Relaxed structures: amorphous Ta50Ti38Pb12 oxide

A learned potential made each cell by melting and quenching, and DFT then relaxed it at 0 K.

A cell of the glass, with its volume free (O69Pb3Ta16Ti13), relaxed in r2SCAN+rVV10:
101
Lattice="10.8841 0 0 0 10.8841 0 0 0 10.8841" pbc="T T T"
O 10.027 1.568 0.072
O 0.088 8.781 0.112
O 1.86 0.118 0.209
Ta 3.425 4.227 0.403
O 3.161 8.626 0.394
O 1.999 2.73 0.474
O 1.908 5.508 0.514
O 4.412 0.593 0.973
Ti 7.594 8.883 1.008
Ta 0.009 2.929 1.052
O 5.898 7.763 1.09
Ta 4.61 9.554 1.247
Pb 6.464 1.603 1.321
Ta 1.54 9.229 1.274
O 8.887 10.362 1.412
O 4.07 2.941 1.716
Ta 2.741 1.356 1.798
O 3.94 5.586 1.802
O 6.448 10.142 1.764
O 8.574 7.662 1.907
O 0.76 1.374 2.206
O 9.446 3.398 2.233
Ti 1.808 5.892 2.333
O 1.955 7.651 2.275
O 2.844 10.287 2.347
Ti 5.2 6.773 2.469
O 0.964 4.005 2.62
O 10.851 6.178 2.707
O 6.539 5.605 2.844
O 0.054 9.225 2.823
O 4.591 8.575 3.009
Ta 9.805 7.727 3.336
Pb 9.95 0.457 3.475
O 5.959 1.189 3.515
Ti 10.246 4.442 3.575
O 3.022 1.775 3.669
O 2.689 5.643 4.018
O 8.918 5.868 4.064
Pb 4.214 3.767 4.151
O 8.686 8.7 4.491
O 5.409 6.912 4.605
O 1.516 10.716 4.616
Ta 7.115 5.828 4.69
O 9.807 3.188 4.942
O 2.634 8.203 4.915
O 0.17 7.547 4.996
Ta 4.509 8.675 5.091
O 4.06 10.568 5.133
Ta 5.972 0.621 5.225
O 0.44 5.013 5.266
O 6.819 4.192 5.443
Ti 1.71 6.415 5.351
Ti 0.975 9.178 5.429
O 6.377 9.59 5.366
Ta 2.558 1.162 5.506
O 7.521 1.573 5.706
O 2.145 3.116 5.691
O 4.658 2.003 5.818
O 10.151 10.075 5.981
O 7.627 7.031 6.101
O 0.631 1.375 6.209
Ta 0.311 3.379 6.331
Ti 8.341 8.988 6.363
Ti 7.869 3.078 6.763
O 4.251 8.369 6.945
O 2.424 6.437 6.953
O 1.411 9.055 7.116
O 8.661 4.821 7.286
O 3.07 1.01 7.37
O 9.535 2.256 7.406
O 8.302 10.577 7.432
Ta 10.233 0.453 7.482
O 9.49 7.967 7.51
O 4.405 3.978 7.553
O 5.704 0.328 7.674
Ta 4.744 2.123 7.86
O 0.507 4.355 7.92
O 7.047 8.47 7.926
O 6.65 2.754 7.986
Ta 8.114 6.454 7.987
Ta 2.815 8.03 8.197
O 6.41 5.893 8.518
O 0.815 1.085 8.659
Ti 4.717 5.287 8.81
Ta 6.742 10.092 8.869
O 2.88 9.746 8.998
O 10.214 10.083 9.008
O 1.031 7.128 9.1
O 3.884 6.875 9.227
Ti 2.402 0.594 9.316
Ti 10.28 8.102 9.344
O 2.72 4.448 9.414
O 3.91 1.834 9.525
Ti 1.047 5.182 9.48
O 9.253 6.593 9.554
O 7.717 0.574 9.915
O 8.253 9.004 10.185
O 5.535 9.683 10.233
O 5.079 4.45 10.393
O 10.785 4.234 10.568
Ti 9.302 10.821 10.593
